Relaxed point defects in YVO4 (I41/a)

Each is one defect in a periodic cell, named by the atoms that it adds and removes. Nearby atoms may have rearranged, and its site needn't be the most stable one. Unless it was free, the lattice is the bulk crystal's, which may come from another functional.

Ir in place of one V atom (IrO40V9Y10, charge -2), loosely relaxed in r2SCAN:
60
Lattice="7.5419 2.514 -5.6017 -2.514 7.5419 -5.6017 7.5419 2.514 5.6017" pbc="T T T"
O 4.329 7.4 -7.912
O 5.693 10.079 -7.9
Y 7.624 6.348 -7.071
V 5.003 8.753 -7.03
O 1.161 7.991 -6.17
O 3.659 9.399 -6.184
O 6.285 8.046 -6.102
O 8.715 9.589 -6.046
O 6.368 5.523 -5.184
O -1.339 7.055 -5.184
O 1.288 5.609 -5.091
O 3.748 6.96 -5.089
O 8.843 7.121 -5.131
O 11.275 10.482 -5.132
V -0.05 6.336 -4.255
Y 7.539 3.774 -4.238
Y 2.567 3.861 -4.205
V 5.083 6.237 -4.248
V 10.067 6.294 -4.219
Y 2.46 8.705 -4.207
Y 7.424 8.906 -4.235
V 10.048 11.304 -4.217
O 4.186 9.514 -3.391
O 5.802 2.488 -3.312
O 4.412 4.974 -3.299
O -0.798 5.133 -3.284
O 9.281 5.057 -3.314
O 5.828 7.448 -3.282
O 10.874 7.505 -3.258
O 0.613 7.598 -3.299
O 9.243 10.091 -3.259
O 6.503 10.339 -2.441
O 3.308 2.618 -2.251
O 6.877 5.009 -2.301
O 1.835 5.106 -2.257
O 3.198 7.46 -2.26
O 8.247 7.685 -2.312
O 11.775 4.922 -2.25
Y 4.948 8.738 -1.466
V 2.495 1.352 -1.437
V 12.586 6.194 -1.441
V 7.569 6.334 -1.429
Y 10.059 8.799 -1.441
Y 5.162 3.783 -1.291
Y 9.925 3.755 -1.29
V 2.516 6.285 -1.24
O 8.915 5.685 -0.588
O 11.41 7.092 -0.567
O 1.253 2.085 -0.482
O 13.827 5.462 -0.484
O 6.292 7.042 -0.497
O 3.861 5.497 -0.445
O 3.768 2.972 0.503
O 11.317 4.571 0.508
O 8.863 3.081 0.551
O 6.219 4.464 0.554
Y 5.148 6.187 1.368
Ir 7.544 3.774 1.913
O 8.378 5.577 2.201
O 6.071 4.75 3.162

Ir in place of one V atom (IrO40V9Y10, atomic moments summing to 1.9 μB), loosely relaxed in r2SCAN:
60
Lattice="7.5419 2.514 -5.6017 -2.514 7.5419 -5.6017 7.5419 2.514 5.6017" pbc="T T T"
O 4.333 7.418 -7.906
O 5.691 10.075 -7.899
Y 7.598 6.38 -7.01
V 4.994 8.765 -7.015
O 1.142 8.005 -6.165
O 3.659 9.421 -6.155
O 6.286 8.083 -6.083
O 8.729 9.571 -6.06
O 6.362 5.56 -5.159
O -1.334 7.025 -5.16
O 1.295 5.597 -5.101
O 3.735 6.967 -5.093
O 8.838 7.095 -5.116
O 11.28 10.508 -5.121
Y 7.539 3.776 -4.222
Y 2.612 3.881 -4.231
V -0.044 6.295 -4.246
V 5.075 6.277 -4.235
V 10.08 6.287 -4.212
Y 2.418 8.689 -4.228
Y 7.487 8.858 -4.212
V 10.036 11.309 -4.211
O 4.159 9.693 -3.377
O 5.774 2.506 -3.312
O 4.408 4.996 -3.3
O 9.309 5.035 -3.317
O -0.76 5.056 -3.287
O 5.785 7.529 -3.286
O 10.867 7.508 -3.25
O 0.623 7.569 -3.304
O 9.252 10.083 -3.253
O 6.5 10.316 -2.461
O 3.285 2.608 -2.263
O 11.797 4.926 -2.264
O 6.875 5.022 -2.297
O 1.829 5.073 -2.279
O 3.206 7.492 -2.283
O 8.241 7.665 -2.305
V 12.601 6.197 -1.456
V 2.48 1.346 -1.444
V 7.579 6.323 -1.409
Y 4.976 8.71 -1.408
Y 10.06 8.797 -1.44
Y 5.134 3.779 -1.335
Y 9.954 3.757 -1.336
V 2.515 6.285 -1.29
O 8.916 5.658 -0.561
O 11.432 7.076 -0.566
O 1.244 2.073 -0.494
O 3.847 5.514 -0.462
O 13.833 5.476 -0.498
O 6.292 7.013 -0.47
O 3.794 2.989 0.5
O 11.292 4.551 0.507
O 8.813 3.071 0.555
O 6.276 4.477 0.555
Y 5.081 6.232 1.388
Ir 7.542 3.772 1.829
O 8.405 5.403 2.217
O 6.074 4.775 3.138

Ir in place of one V atom (IrO40V9Y10, charge +2), loosely relaxed in r2SCAN:
60
Lattice="7.5419 2.514 -5.6017 -2.514 7.5419 -5.6017 7.5419 2.514 5.6017" pbc="T T T"
O 4.254 7.676 -7.853
O 5.846 10.085 -7.907
Y 7.557 6.247 -7.007
V 5.113 8.858 -6.96
O 1.371 8.118 -6.127
O 6.377 8.082 -6.112
O 8.819 9.501 -6.117
O 1.235 5.492 -5.174
O 3.806 7.094 -5.172
O 6.301 5.58 -5.088
O 8.805 6.932 -5.104
O -1.258 7.007 -5.087
O 6.514 10.466 -5.07
O 11.32 10.685 -5.107
Y 2.504 3.792 -4.233
Y 7.547 3.78 -4.192
V 0.007 6.248 -4.202
V 5.036 6.338 -4.202
V 10.098 6.257 -4.188
Y 7.687 8.67 -4.152
Y 2.535 8.794 -4.231
V 10.029 11.358 -4.188
O 5.728 2.586 -3.274
O -0.747 4.968 -3.307
O 9.367 4.977 -3.273
O 4.241 5.076 -3.315
O 0.8 7.511 -3.316
O 5.786 7.622 -3.307
O 10.759 7.591 -3.305
O 9.365 10.024 -3.305
O 3.177 2.513 -2.376
O 11.923 5.043 -2.378
O 1.769 4.968 -2.338
O 6.737 5.015 -2.306
O 8.326 7.426 -2.251
O 3.274 7.614 -2.336
O 13.244 7.658 -2.282
O 6.882 9.958 -2.281
Y 4.899 3.804 -1.473
Y 10.2 3.752 -1.476
V 2.519 6.293 -1.48
V 2.531 1.221 -1.409
V 7.468 6.243 -1.358
V 12.565 6.337 -1.412
Y 10.063 8.805 -1.376
Y 5.029 8.851 -1.405
O 1.251 1.94 -0.506
O 3.76 5.597 -0.515
O 13.848 5.62 -0.512
O 6.202 7.015 -0.508
O 11.212 6.979 -0.524
O 6.54 2.326 -0.322
O 8.553 5.231 -0.324
O 3.84 3.056 0.473
O 11.256 4.501 0.476
O 6.067 4.634 0.538
Ir 7.549 3.778 1.024
Y 4.895 6.434 1.451
O 6.867 2.574 2.245
O 8.23 4.983 2.245

Ir in place of one V atom (IrO40V9Y10, charge +4), loosely relaxed in r2SCAN:
60
Lattice="7.5419 2.514 -5.6017 -2.514 7.5419 -5.6017 7.5419 2.514 5.6017" pbc="T T T"
O 4.264 7.675 -7.852
O 5.87 10.068 -7.93
Y 7.551 6.286 -6.976
V 5.13 8.859 -6.973
O 1.343 8.111 -6.119
O 6.385 8.104 -6.098
O 8.826 9.483 -6.113
O 1.229 5.46 -5.185
O 3.812 7.129 -5.186
O 6.298 5.595 -5.09
O 8.824 6.928 -5.094
O -1.257 6.991 -5.09
O 6.53 10.482 -5.07
O 11.295 10.684 -5.094
Y 2.529 3.807 -4.244
Y 7.55 3.781 -4.191
V 0.011 6.23 -4.211
V 10.114 6.254 -4.177
V 5.03 6.358 -4.212
Y 2.508 8.779 -4.242
V 10.015 11.364 -4.171
Y 7.693 8.664 -4.142
O 5.715 2.591 -3.266
O -0.733 4.954 -3.3
O 9.387 4.972 -3.267
O 4.22 5.101 -3.322
O 0.82 7.487 -3.321
O 5.771 7.638 -3.305
O 10.768 7.596 -3.286
O 9.348 10.028 -3.274
O 3.154 2.515 -2.386
O 11.949 5.038 -2.381
O 1.777 4.947 -2.339
O 6.716 5.034 -2.331
O 3.264 7.631 -2.341
O 13.283 7.626 -2.294
O 6.839 9.988 -2.298
O 8.315 7.423 -2.247
Y 10.221 3.736 -1.484
Y 4.88 3.824 -1.484
V 2.518 6.292 -1.489
V 2.516 1.227 -1.408
V 7.452 6.238 -1.368
V 12.58 6.326 -1.403
Y 5.034 8.81 -1.374
Y 10.063 8.803 -1.368
O 1.242 1.96 -0.505
O 3.753 5.614 -0.512
O 13.862 5.602 -0.506
O 6.195 6.993 -0.494
O 11.236 6.983 -0.517
O 6.6 2.398 -0.334
O 8.505 5.159 -0.337
O 3.859 3.062 0.476
O 11.242 4.497 0.48
O 6.052 4.62 0.527
Ir 7.547 3.779 1.013
Y 4.891 6.435 1.459
O 6.914 2.622 2.237
O 8.172 4.944 2.236

Ir in place of one V atom (IrO40V9Y10, charge -3, atomic moments summing to 1 μB), loosely relaxed in r2SCAN:
60
Lattice="7.5419 2.514 -5.6017 -2.514 7.5419 -5.6017 7.5419 2.514 5.6017" pbc="T T T"
O 4.334 7.403 -7.904
O 5.708 10.085 -7.902
Y 7.626 6.326 -7.066
V 5.013 8.76 -7.031
O 1.208 7.978 -6.171
O 3.672 9.409 -6.184
O 6.291 8.046 -6.101
O 8.717 9.599 -6.042
O 6.352 5.525 -5.185
O -1.325 7.051 -5.183
O 1.288 5.588 -5.083
O 3.746 6.982 -5.081
O 8.83 7.138 -5.12
O 11.289 10.463 -5.122
Y 7.54 3.774 -4.266
V -0.041 6.331 -4.254
Y 2.588 3.849 -4.198
V 5.074 6.242 -4.249
V 10.062 6.289 -4.223
Y 2.441 8.722 -4.201
Y 7.421 8.922 -4.22
V 10.054 11.31 -4.225
O 4.184 9.515 -3.401
O 5.828 2.491 -3.318
O 4.407 4.984 -3.293
O -0.799 5.13 -3.283
O 9.258 5.054 -3.319
O 5.83 7.446 -3.28
O 10.868 7.514 -3.27
O 0.62 7.589 -3.294
O 9.25 10.084 -3.272
O 6.491 10.313 -2.432
O 3.34 2.63 -2.263
O 11.748 4.911 -2.262
O 6.864 5.003 -2.303
O 1.827 5.111 -2.252
O 3.204 7.457 -2.254
O 8.244 7.68 -2.304
Y 4.947 8.762 -1.465
V 2.503 1.352 -1.427
V 12.58 6.195 -1.433
V 7.559 6.327 -1.431
Y 10.058 8.801 -1.432
Y 5.143 3.769 -1.303
Y 9.945 3.77 -1.302
V 2.515 6.286 -1.235
O 8.9 5.674 -0.586
O 11.366 7.105 -0.57
O 1.232 2.1 -0.479
O 13.845 5.445 -0.482
O 6.285 7.042 -0.498
O 3.857 5.488 -0.444
O 3.766 2.968 0.498
O 8.866 3.08 0.539
O 6.217 4.467 0.542
O 11.317 4.577 0.503
Y 5.148 6.17 1.378
Ir 7.54 3.769 1.913
O 8.383 5.57 2.197
O 6.082 4.773 3.17

Ir in place of one V atom (IrO40V9Y10, charge -1, atomic moments summing to 1 μB), loosely relaxed in r2SCAN:
60
Lattice="7.5419 2.514 -5.6017 -2.514 7.5419 -5.6017 7.5419 2.514 5.6017" pbc="T T T"
O 4.333 7.406 -7.907
O 5.694 10.074 -7.905
Y 7.604 6.36 -7.038
V 4.999 8.759 -7.024
O 1.149 7.998 -6.168
O 3.661 9.408 -6.167
O 6.282 8.061 -6.092
O 8.722 9.584 -6.05
O 6.362 5.535 -5.179
O -1.333 7.041 -5.176
O 1.292 5.602 -5.087
O 3.74 6.97 -5.084
O 8.837 7.11 -5.127
O 11.28 10.491 -5.129
Y 7.54 3.774 -4.232
Y 2.578 3.86 -4.205
V -0.044 6.321 -4.248
V 5.076 6.251 -4.245
V 10.071 6.293 -4.217
Y 2.449 8.712 -4.204
Y 7.453 8.884 -4.225
V 10.045 11.305 -4.217
O 5.793 2.491 -3.312
O 4.406 4.979 -3.304
O -0.78 5.102 -3.285
O 9.29 5.053 -3.314
O 5.808 7.476 -3.285
O 10.865 7.511 -3.257
O 0.621 7.594 -3.304
O 4.174 9.616 -3.346
O 9.251 10.087 -3.259
O 6.515 10.332 -2.469
O 11.777 4.93 -2.25
O 6.877 5.014 -2.306
O 1.829 5.093 -2.264
O 3.204 7.477 -2.265
O 8.243 7.677 -2.306
O 3.308 2.612 -2.249
V 2.488 1.35 -1.444
V 12.593 6.195 -1.446
V 7.572 6.327 -1.422
Y 4.97 8.726 -1.435
Y 10.059 8.799 -1.437
Y 5.152 3.781 -1.315
Y 9.938 3.76 -1.315
V 2.515 6.286 -1.26
O 8.912 5.675 -0.57
O 11.421 7.087 -0.565
O 1.252 2.076 -0.487
O 3.852 5.502 -0.451
O 13.828 5.468 -0.488
O 6.291 7.028 -0.489
O 3.779 2.979 0.505
O 8.834 3.068 0.526
O 6.255 4.479 0.527
O 11.306 4.565 0.51
Y 5.118 6.204 1.375
Ir 7.546 3.772 1.836
O 8.392 5.475 2.252
O 6.059 4.751 3.133

Ir in place of one V atom (IrO40V9Y10, charge +1, atomic moments summing to 0.9 μB), loosely relaxed in r2SCAN:
60
Lattice="7.5419 2.514 -5.6017 -2.514 7.5419 -5.6017 7.5419 2.514 5.6017" pbc="T T T"
O 4.337 7.427 -7.896
O 5.698 10.071 -7.905
Y 7.574 6.399 -6.967
V 4.988 8.779 -7.008
O 1.141 8.014 -6.159
O 6.277 8.111 -6.059
O 3.661 9.445 -6.139
O 8.73 9.562 -6.071
O 6.351 5.573 -5.153
O -1.322 7.005 -5.152
O 1.3 5.585 -5.096
O 3.728 6.984 -5.091
O 8.837 7.091 -5.109
O 11.28 10.51 -5.113
Y 7.54 3.775 -4.225
Y 2.626 3.883 -4.238
V -0.036 6.275 -4.236
V 5.067 6.296 -4.231
V 10.09 6.289 -4.213
Y 2.402 8.689 -4.236
Y 7.522 8.836 -4.197
V 10.027 11.309 -4.213
O 5.763 2.509 -3.319
O -0.742 5.02 -3.283
O 4.394 5.005 -3.31
O 9.322 5.034 -3.321
O 0.634 7.564 -3.311
O 5.769 7.558 -3.283
O 9.259 10.081 -3.25
O 10.858 7.516 -3.248
O 6.512 10.31 -2.489
O 3.273 2.604 -2.276
O 11.813 4.936 -2.278
O 6.872 5.019 -2.304
O 1.824 5.055 -2.287
O 3.209 7.515 -2.288
O 8.237 7.657 -2.295
V 12.607 6.205 -1.453
V 2.475 1.341 -1.449
Y 5.105 3.776 -1.379
Y 9.984 3.763 -1.38
V 7.582 6.308 -1.405
Y 5 8.688 -1.365
Y 10.058 8.799 -1.432
V 2.515 6.286 -1.312
O 11.43 7.071 -0.557
O 1.242 2.069 -0.5
O 3.844 5.524 -0.472
O 13.839 5.477 -0.503
O 8.911 5.637 -0.542
O 6.296 6.98 -0.451
O 3.819 3.008 0.499
O 8.756 3.071 0.519
O 6.334 4.477 0.519
O 11.268 4.535 0.504
Y 5.047 6.252 1.405
Ir 7.544 3.772 1.765
O 6.694 2.25 2.285
O 8.391 5.298 2.285
O 6.062 4.776 3.112

Ir in place of one V atom (IrO40V9Y10, charge +3, atomic moments summing to 0.9 μB), loosely relaxed in r2SCAN:
60
Lattice="7.5419 2.514 -5.6017 -2.514 7.5419 -5.6017 7.5419 2.514 5.6017" pbc="T T T"
O 5.859 10.08 -7.922
O 4.263 7.676 -7.844
Y 7.551 6.291 -6.977
V 5.123 8.866 -6.969
O 1.358 8.12 -6.127
O 6.38 8.11 -6.095
O 8.82 9.495 -6.115
O 1.235 5.476 -5.175
O 3.807 7.114 -5.174
O 6.295 5.592 -5.091
O 8.809 6.938 -5.092
O -1.251 6.997 -5.091
O 6.532 10.489 -5.069
O 11.316 10.677 -5.094
Y 2.537 3.815 -4.239
Y 7.547 3.78 -4.202
V 0.009 6.234 -4.203
V 10.103 6.261 -4.182
V 5.033 6.352 -4.204
Y 2.501 8.771 -4.237
V 10.023 11.354 -4.183
Y 7.697 8.671 -4.137
O 5.72 2.584 -3.275
O -0.744 4.957 -3.301
O 9.375 4.976 -3.275
O 4.236 5.085 -3.323
O 0.804 7.503 -3.322
O 5.784 7.631 -3.301
O 10.763 7.588 -3.288
O 9.359 10.03 -3.286
O 3.156 2.509 -2.39
O 11.941 5.05 -2.39
O 1.773 4.962 -2.34
O 6.724 5.017 -2.32
O 3.269 7.622 -2.339
O 13.278 7.641 -2.288
O 6.848 9.974 -2.29
O 8.319 7.422 -2.241
Y 10.22 3.749 -1.488
Y 4.878 3.808 -1.487
V 2.518 6.293 -1.483
V 2.519 1.224 -1.412
V 7.457 6.233 -1.367
V 12.578 6.334 -1.411
Y 5.035 8.805 -1.375
Y 10.064 8.806 -1.369
O 1.239 1.957 -0.52
O 3.76 5.604 -0.515
O 13.861 5.602 -0.523
O 6.2 6.988 -0.491
O 11.227 6.981 -0.521
O 6.58 2.374 -0.323
O 8.519 5.187 -0.325
O 3.852 3.062 0.472
O 11.245 4.497 0.473
O 6.051 4.612 0.534
Ir 7.548 3.778 1.029
Y 4.885 6.43 1.466
O 6.894 2.606 2.229
O 8.196 4.953 2.229
